Relaxed surfaces of Sc4S2Bi (P63/mmc)

Miller indices refer to the conventional cell with roughly a = 3.8 Å, c = 24.3 Å. A slab's termination, or an adsorbate's site, needn't be the most stable one. Unless it was free, the lattice is the bulk crystal's, which may come from another functional.

A (10-18) slab (10 Bi, 20 S and 40 Sc atoms), relaxed in r2SCAN+rVV10 with the first 24 atoms held:
70
Lattice="3.6908 0 0 0 35.7885 0 0 0 25.3521" pbc="T T F"
S 0 6.829 10.704
S 0 24.723 10.704
Sc 1.845 8.616 11.007
Bi 0 19.229 11.185
Sc 0 22.219 11.193
Bi 1.845 0.573 11.931
Sc 1.845 33.372 11.923
Sc 0 11.186 12.108
S 1.845 12.974 12.411
S 1.845 30.868 12.411
Sc 1.845 24.988 12.498
Sc 0 2.802 12.684
Sc 0 14.716 12.668
S 1.845 4.545 12.941
S 1.845 22.439 12.941
Sc 1.845 28.319 12.854
Sc 0 6.333 13.244
Bi 1.845 16.945 13.421
Sc 1.845 19.935 13.43
Sc 0 31.088 14.159
Bi 0 34.078 14.167
Sc 1.845 8.902 14.345
S 0 10.69 14.648
S 0 28.584 14.648
Bi 1.845 5.194 7.104
Sc 1.845 2.239 7.614
S 1.845 17.568 7.844
Sc 0 15.757 7.858
S 1.845 35.423 7.915
Sc 0 7.313 8.228
S 1.845 9.077 8.329
S 1.845 26.902 8.319
Sc 0 19.308 8.371
Sc 1.845 29.379 8.391
Bi 1.845 21.757 8.484
Sc 1.845 32.865 8.549
Sc 0 10.694 9.033
Sc 1.845 24.552 9.081
Bi 0 2.874 9.686
Sc 0 35.672 9.675
Sc 1.845 13.478 9.926
S 0 15.237 10.248
Sc 0 27.275 10.154
S 0 33.176 10.202
Sc 1.845 5.073 10.342
Sc 1.845 16.988 10.445
Sc 0 30.592 10.596
Sc 0 22.715 14.757
Sc 1.845 0.531 14.907
Sc 1.845 12.445 15.01
S 0 2.281 15.104
S 0 20.131 15.15
Sc 0 26.032 15.198
Sc 1.845 4.04 15.426
Bi 0 14.644 15.666
Sc 0 17.635 15.677
Sc 0 6.824 16.319
Sc 1.845 28.755 16.272
Sc 1.845 20.442 16.803
Bi 1.845 31.55 16.868
S 1.845 8.442 17.023
Sc 1.845 23.928 16.961
S 1.845 26.405 17.033
Sc 0 33.999 16.981
Sc 0 10.206 17.124
S 1.845 17.884 17.437
Sc 0 1.761 17.494
S 1.845 35.739 17.509
Sc 1.845 15.28 17.739
Bi 1.845 12.325 18.248

A (10-16) slab (10 Bi, 20 S and 40 Sc atoms), relaxed in r2SCAN+rVV10:
70
Lattice="3.6908 0 0 0 31.5397 0 0 0 27.4675" pbc="T T F"
Bi 0 27.481 7.359
Sc 1.845 18.123 8.019
S 0 31.511 8.116
Sc 1.845 29.743 8.187
S 1.845 15.701 8.254
Sc 0 24.601 8.322
Sc 1.845 1.652 8.68
Bi 1.845 10.594 8.818
S 1.845 6.336 8.99
S 0 22.124 9.047
Sc 0 8.15 9.145
Sc 1.845 13.449 9.247
Sc 0 4.467 9.25
Sc 0 16.301 10.046
Sc 0 19.627 10.09
Bi 1.845 25.532 10.257
Sc 0 27.798 10.547
Sc 1.845 22.593 10.736
S 1.845 29.575 10.702
Sc 0 31.406 10.829
S 0 13.828 10.854
Sc 0 11.314 11.362
Sc 1.845 2.542 11.676
Sc 1.845 6.124 11.666
S 1.845 20.224 11.739
S 0 4.36 11.761
Bi 0 8.444 11.925
Sc 1.845 17.736 12.524
Sc 1.845 14.288 12.567
Bi 0 23.568 12.879
S 1.845 11.76 13.147
Sc 1.845 25.872 13.201
S 0 27.642 13.163
Sc 1.845 29.462 13.293
Sc 0 20.673 13.43
Sc 1.845 9.366 14.037
Sc 0 0.577 14.175
S 1.845 2.398 14.304
Sc 0 4.167 14.266
S 0 18.28 14.32
Bi 1.845 6.471 14.588
Sc 0 12.303 14.944
Sc 0 15.752 14.9
Bi 1.845 21.595 15.542
S 0 9.815 15.729
S 1.845 25.68 15.706
Sc 0 23.915 15.802
Sc 0 27.497 15.791
Sc 1.845 18.725 16.105
S 1.845 16.212 16.614
Sc 1.845 30.173 16.639
Sc 0 7.447 16.731
S 0 0.464 16.765
Sc 1.845 2.242 16.921
Bi 0 4.508 17.21
Sc 1.845 10.413 17.378
Sc 1.845 13.738 17.422
Sc 0 16.591 18.221
Sc 1.845 25.572 18.217
Sc 1.845 21.89 18.323
S 1.845 7.916 18.421
S 0 23.703 18.477
Bi 0 19.446 18.649
Sc 0 28.388 18.787
Sc 1.845 5.438 19.146
S 0 14.339 19.213
Sc 0 0.297 19.281
Sc 0 11.916 19.448
S 1.845 30.068 19.351
Bi 1.845 2.558 20.109

A (10-14) slab (8 Bi, 16 S and 32 Sc atoms), relaxed in r2SCAN+rVV10 with the first 25 atoms held:
56
Lattice="3.6908 0 0 0 28.1145 0 0 0 26.6429" pbc="T T F"
Sc 1.845 23.572 11.019
Sc 1.845 15.341 11.602
Bi 0 17.694 11.607
S 0 13.608 11.913
S 0 27.665 11.913
Sc 0 9.03 11.968
S 1.845 7.239 12.25
Sc 1.845 11.816 12.194
S 1.845 21.296 12.25
Bi 1.845 3.153 12.556
Sc 0 5.505 12.561
Sc 0 25.389 13.143
Sc 1.845 0.315 13.5
Sc 1.845 19.078 13.51
Sc 0 22.119 13.866
Sc 0 13.888 14.448
Bi 1.845 16.241 14.454
Sc 1.845 7.577 14.815
S 1.845 12.154 14.76
S 1.845 26.211 14.76
Sc 0 10.363 15.041
S 0 5.785 15.096
S 0 19.843 15.096
Bi 0 1.699 15.402
Sc 1.845 4.052 15.408
Sc 1.845 22.175 7.885
Sc 0 28.004 7.896
Bi 1.845 19.297 8.188
Sc 0 24.904 8.41
S 1.845 15.133 8.947
Sc 0 16.959 8.897
S 1.845 1.091 9.055
S 0 8.652 9.292
Bi 0 4.651 9.422
Sc 0 13.311 9.446
Sc 1.845 10.402 9.477
S 0 22.658 9.51
Sc 1.845 6.952 9.753
Sc 1.845 26.794 10.284
Sc 0 1.864 10.63
Sc 0 20.418 10.575
Sc 1.845 23.967 15.89
Sc 0 17.601 16.54
Sc 1.845 20.694 16.513
Sc 0 27.002 16.468
Sc 1.845 12.479 17.25
Sc 1.845 9.027 17.526
Sc 0 6.14 17.55
Bi 0 14.786 17.592
S 0 24.557 17.588
S 0 10.779 17.714
S 1.845 18.637 17.877
Sc 0 2.544 18.1
S 1.845 4.339 18.056
Bi 1.845 0.252 18.869
Sc 1.845 25.596 18.861

A (10-16) slab (10 Bi, 20 S and 40 Sc atoms), relaxed in r2SCAN+rVV10 with the first 24 atoms held:
70
Lattice="3.6908 0 0 0 31.5397 0 0 0 27.2249" pbc="T T F"
Sc 0 12.261 11.679
S 1.845 14.074 11.726
Sc 0 15.835 11.732
Sc 1.845 21.109 11.746
S 0 29.843 11.726
Bi 1.845 18.148 12.162
Sc 0 27.383 12.525
Sc 0 24.035 12.645
Bi 1.845 1.73 13.008
Sc 0 4.044 13.438
S 1.845 5.805 13.445
S 0 21.575 13.445
Sc 1.845 30.309 13.424
Sc 0 7.618 13.491
Sc 1.845 10.317 14.217
S 0 12.13 14.263
Sc 1.845 13.891 14.27
Sc 0 19.166 14.284
S 1.845 27.9 14.263
Bi 0 16.205 14.7
Sc 1.845 25.439 15.063
Sc 1.845 22.092 15.183
Bi 0 31.327 15.546
Sc 0 28.365 15.962
Bi 1.845 5.623 7.561
Sc 0 31.15 7.711
Sc 0 27.803 7.977
S 1.845 9.622 8.238
Sc 1.845 2.681 8.313
S 0 25.338 8.263
Sc 0 7.856 8.376
Sc 0 11.32 8.741
S 0 16.08 9.077
Bi 0 20.299 9.138
Sc 1.845 14.203 9.243
S 1.845 0.277 9.273
Sc 1.845 17.875 9.358
Sc 0 23.142 9.374
Sc 1.845 25.972 10.03
Sc 1.845 29.284 10.002
Bi 0 3.672 10.397
Sc 1.845 5.932 10.794
Sc 0 0.736 10.92
S 0 7.708 10.894
Sc 1.845 9.548 10.938
S 1.845 23.543 10.967
S 0 3.852 15.917
S 1.845 19.6 15.946
Sc 1.845 2.1 15.951
Sc 1.845 5.658 16.036
S 0 25.941 16.74
Sc 0 8.382 16.774
S 1.845 10.215 16.81
Sc 1.845 17.201 16.832
Sc 0 11.991 16.921
Bi 1.845 14.249 17.24
Sc 0 20.066 17.537
Sc 0 23.545 17.738
Sc 0 0.074 18.348
Sc 0 3.737 18.41
Sc 1.845 26.322 18.353
S 1.845 1.867 18.607
S 0 17.677 18.551
Bi 1.845 29.185 18.571
Sc 1.845 6.615 18.963
Sc 0 15.158 19.204
Sc 1.845 10.07 19.329
S 1.845 24.114 19.358
S 0 8.31 19.473
Bi 0 12.319 20.149

A (10-14) slab (8 Bi, 16 S and 32 Sc atoms), relaxed in r2SCAN+rVV10 with the first 20 atoms held:
56
Lattice="3.6908 0 0 0 28.1145 0 0 0 26.9348" pbc="T T F"
Sc 1.845 26.843 11.527
Sc 0 1.769 11.883
Sc 0 20.532 11.894
Sc 1.845 23.572 12.25
Sc 1.845 15.341 12.832
Bi 0 17.694 12.837
S 0 13.608 13.143
S 0 27.665 13.143
Sc 0 9.03 13.199
Sc 1.845 11.816 13.425
S 1.845 7.239 13.48
S 1.845 21.296 13.48
Bi 1.845 3.153 13.786
Sc 0 5.505 13.791
Sc 0 25.389 14.374
Sc 1.845 0.315 14.73
Sc 1.845 19.078 14.74
Sc 0 22.119 15.096
Sc 0 13.888 15.679
Bi 1.845 16.241 15.684
S 0 2.124 7.482
Sc 0 0.095 8.921
Sc 1.845 3.049 8.884
Sc 1.845 22.209 9.115
Bi 1.845 19.338 9.482
Sc 0 24.943 9.622
Sc 0 16.974 10.127
S 1.845 15.143 10.174
S 1.845 1.021 10.348
S 0 8.649 10.514
Bi 0 4.68 10.612
Sc 1.845 10.403 10.698
Sc 0 13.312 10.674
S 0 22.712 10.732
Sc 1.845 6.975 10.986
S 1.845 12.127 15.992
Sc 1.845 7.48 16.054
S 1.845 26.317 16.089
S 0 5.696 16.278
Sc 0 10.307 16.297
S 0 19.762 16.285
Bi 0 1.66 16.606
Sc 1.845 3.978 16.617
Sc 1.845 23.95 16.889
Sc 1.845 20.687 17.701
Sc 0 27.14 17.741
Sc 0 17.554 17.785
Sc 1.845 12.406 18.486
Sc 0 5.958 18.757
Sc 1.845 8.924 18.752
Bi 0 14.721 18.826
S 0 10.691 18.95
S 1.845 18.627 19.083
S 1.845 4.11 19.265
Sc 0 2.233 19.388
Bi 1.845 27.979 20.052

A (10-15) slab (8 Bi, 16 S and 32 Sc atoms), relaxed in r2SCAN+rVV10 with the first 26 atoms held:
56
Lattice="3.6908 0 0 1.8454 29.7048 0 0 0 25.4022" pbc="T T F"
Sc 1.845 21.611 10.911
Bi 3.691 4.13 11.129
Sc 1.845 10.037 11.108
S 3.691 8.227 11.216
Sc 3.691 27.928 11.151
Sc 3.691 16.354 11.348
Sc 1.845 6.472 11.36
S 1.845 14.599 11.491
Sc 3.691 12.789 11.6
Bi 1.845 18.696 11.578
Sc 3.691 24.603 11.557
Sc 3.691 1.215 11.797
S 3.691 22.22 12.564
S 1.845 28.591 12.839
Sc 3.691 19.891 13.605
Bi 1.845 2.411 13.824
Sc 3.691 8.318 13.802
Sc 1.845 26.208 13.845
S 1.845 6.508 13.911
Sc 1.845 14.635 14.042
Sc 3.691 4.752 14.054
S 3.691 12.879 14.186
Sc 1.845 11.069 14.294
Bi 3.691 16.976 14.273
Sc 1.845 22.883 14.251
Sc 3.691 29.2 14.491
S 3.691 2.074 7.51
Bi 1.845 5.906 8.14
Sc 3.691 23.565 8.305
S 1.845 9.907 8.409
Bi 3.691 20.667 8.399
Sc 3.691 8.168 8.705
S 3.691 16.418 8.683
Sc 1.845 29.61 8.698
Sc 3.691 11.637 8.759
Sc 1.845 18.245 8.81
Sc 1.845 3.005 8.918
Sc 1.845 14.55 9.006
Sc 1.845 26.244 9.083
S 1.845 23.902 9.962
S 1.845 0.678 10.198
S 1.845 20.429 15.204
S 3.691 26.909 15.44
Sc 3.691 24.567 16.319
Sc 1.845 6.556 16.396
Sc 1.845 18.101 16.484
Sc 1.845 2.861 16.592
Sc 3.691 9.469 16.644
S 3.691 4.688 16.719
Sc 3.691 12.938 16.697
Sc 3.691 21.201 16.704
Bi 3.691 0.439 17.003
S 1.845 11.2 16.993
Sc 1.845 27.246 17.097
Bi 1.845 15.201 17.262
S 3.691 19.032 17.892
